Relaxed crystal structures

ThMoB4 (Cmmm), relaxed in PBE:
{"group": "Cmmm", "cell": {"a": 7.501, "b": 9.628, "c": 3.775}, "sites": [["Th", "4i", 0, 0.1981, 0], ["Mo", "4g", 0.3285, 0, 0], ["B", "4h", 0.129, 0, 0.5], ["B", "4j", 0, 0.4102, 0.5], ["B", "8q", 0.2212, 0.344, 0.5]]}

ThVB4 (Cmmm), relaxed in PBE:
{"group": "Cmmm", "cell": {"a": 7.464, "b": 9.604, "c": 3.662}, "sites": [["Th", "4i", 0, 0.198, 0], ["V", "4g", 0.3376, 0, 0], ["B", "4h", 0.133, 0, 0.5], ["B", "4j", 0, 0.4107, 0.5], ["B", "8q", 0.2213, 0.3457, 0.5]]}

ErVB4 (Cmmm), relaxed in PBE:
{"group": "Cmmm", "cell": {"a": 7.351, "b": 9.426, "c": 3.416}, "sites": [["Er", "4i", 0, 0.197, 0], ["V", "4g", 0.3334, 0, 0], ["B", "4h", 0.1238, 0, 0.5], ["B", "4j", 0, 0.4071, 0.5], ["B", "8q", 0.2245, 0.3428, 0.5]]}

UVB4 (Cmmm), relaxed in PBE:
{"group": "Cmmm", "cell": {"a": 7.261, "b": 9.312, "c": 3.53}, "sites": [["U", "4i", 0, 0.1977, 0], ["V", "4g", 0.3305, 0, 0], ["B", "4h", 0.1229, 0, 0.5], ["B", "4j", 0, 0.4074, 0.5], ["B", "8q", 0.2243, 0.3419, 0.5]]}

ScVB4 (Cmmm), relaxed in PBE:
{"group": "Cmmm", "cell": {"a": 7.249, "b": 9.247, "c": 3.297}, "sites": [["Sc", "4i", 0, 0.1969, 0], ["V", "4g", 0.3304, 0, 0], ["B", "4h", 0.1202, 0, 0.5], ["B", "4j", 0, 0.4041, 0.5], ["B", "8q", 0.2267, 0.3411, 0.5]]}

ThTiB4 (Cmmm), relaxed in PBE:
{"group": "Cmmm", "cell": {"a": 7.588, "b": 9.719, "c": 3.71}, "sites": [["Th", "4i", 0, 0.1976, 0], ["Ti", "4g", 0.3301, 0, 0], ["B", "4h", 0.1278, 0, 0.5], ["B", "4j", 0, 0.41, 0.5], ["B", "8q", 0.2218, 0.3439, 0.5]]}

PuVB4 (Cmmm), relaxed in PBE:
{"group": "Cmmm", "cell": {"a": 7.335, "b": 9.387, "c": 3.504}, "sites": [["Pu", "4i", 0, 0.1976, 0], ["V", "4g", 0.3323, 0, 0], ["B", "4h", 0.1259, 0, 0.5], ["B", "4j", 0, 0.4077, 0.5], ["B", "8q", 0.2241, 0.3426, 0.5]]}

LuAlB4 (Cmmm), relaxed in PBE:
{"group": "Cmmm", "cell": {"a": 7.281, "b": 9.269, "c": 3.497}, "sites": [["Lu", "4i", 0, 0.1997, 0], ["Al", "4g", 0.3193, 0, 0], ["B", "4h", 0.1208, 0, 0.5], ["B", "4j", 0, 0.407, 0.5], ["B", "8q", 0.223, 0.3402, 0.5]]}
